Relaxed structures: Fm-3m ZrO2(111) on P42/mnm TiO2(100)

5 cells of ZrO2(111) on 4 of TiO2(100), with [1-21] along [001]; the film is strained by +2.1% and −5.0% in the plane and +1.9% along its normal. The learned potential PET-MAD placed the film on the substrate, for up to three pairs of terminations. DFT then relaxed up to 6 Å on each side of the interface, with the rest of the substrate held and the rest of the film rigid, and the same atoms of each slab alone.

The strained slab of Fm-3m ZrO2(111) alone (70 O and 35 Zr atoms), relaxed in r2SCAN+rVV10:
105
Lattice="-5.9148 0 0 -2.9574 -9.175 0 0 0 33.6" pbc="T T F"
O -5.734 -8.009 7.049
O -2.777 -6.174 7.049
O -5.734 -4.339 7.049
O -2.777 -2.504 7.049
O -5.734 -0.669 7.049
Zr -7.638 -8.009 7.879
Zr -4.681 -6.174 7.879
Zr -1.723 -4.339 7.879
Zr -4.681 -2.504 7.879
Zr -1.723 -0.669 7.879
O -3.761 -8.009 8.639
O -6.718 -6.174 8.639
O -3.761 -4.339 8.639
O -6.718 -2.504 8.639
O -3.761 -0.669 8.639
O -7.581 -8.008 10.051
O -4.623 -6.173 10.051
O -1.666 -4.338 10.051
O -4.623 -2.503 10.051
O -1.666 -0.668 10.051
Zr -3.656 -8.008 10.818
Zr -6.613 -6.173 10.818
Zr -3.656 -4.338 10.818
Zr -6.613 -2.503 10.818
Zr -3.656 -0.668 10.818
O -5.638 -8.008 11.582
O -2.681 -6.173 11.582
O -5.638 -4.338 11.582
O -2.681 -2.503 11.582
O -5.638 -0.668 11.582
O -3.551 -8.007 13.049
O -6.509 -6.172 13.049
O -3.551 -4.337 13.049
O -6.509 -2.502 13.049
O -3.551 -0.667 13.049
Zr -5.546 -8.006 13.811
Zr -2.588 -6.171 13.811
Zr -5.546 -4.336 13.811
Zr -2.588 -2.501 13.811
Zr -5.546 -0.666 13.811
O -7.542 -8.008 14.572
O -4.585 -6.173 14.572
O -1.627 -4.338 14.572
O -4.585 -2.503 14.572
O -1.627 -0.668 14.572
O -5.523 -8.007 16.039
O -2.565 -6.172 16.039
O -5.523 -4.337 16.039
O -2.565 -2.502 16.039
O -5.523 -0.667 16.039
Zr -7.517 -8.006 16.8
Zr -4.56 -6.171 16.8
Zr -1.602 -4.336 16.8
Zr -4.56 -2.501 16.8
Zr -1.603 -0.666 16.8
O -3.599 -8.008 17.562
O -6.556 -6.173 17.562
O -3.599 -4.338 17.562
O -6.556 -2.503 17.562
O -3.599 -0.668 17.562
O -7.494 -8.007 19.028
O -4.537 -6.172 19.028
O -1.58 -4.337 19.028
O -4.537 -2.502 19.028
O -1.58 -0.667 19.028
Zr -3.574 -8.006 19.79
Zr -6.532 -6.171 19.79
Zr -3.574 -4.336 19.79
Zr -6.532 -2.501 19.79
Zr -3.574 -0.666 19.79
O -5.57 -8.008 20.551
O -2.613 -6.173 20.551
O -5.57 -4.338 20.551
O -2.613 -2.503 20.551
O -5.57 -0.668 20.551
O -3.489 -8.008 22.013
O -6.447 -6.173 22.013
O -3.489 -4.338 22.013
O -6.447 -2.503 22.013
O -3.489 -0.668 22.013
Zr -5.471 -8.007 22.772
Zr -2.514 -6.172 22.772
Zr -5.471 -4.337 22.772
Zr -2.514 -2.502 22.772
Zr -5.471 -0.667 22.772
O -7.461 -8.009 23.541
O -4.503 -6.174 23.541
O -1.546 -4.339 23.541
O -4.503 -2.504 23.541
O -1.546 -0.669 23.541
O -5.367 -8.009 24.953
O -2.409 -6.174 24.953
O -5.367 -4.339 24.953
O -2.409 -2.504 24.953
O -5.367 -0.669 24.953
Zr -7.416 -8.015 25.716
Zr -4.458 -6.18 25.716
Zr -1.501 -4.346 25.716
Zr -4.458 -2.51 25.716
Zr -1.501 -0.675 25.716
O -3.397 -8.006 26.554
O -6.354 -6.171 26.554
O -3.397 -4.336 26.554
O -6.354 -2.501 26.554
O -3.397 -0.666 26.554
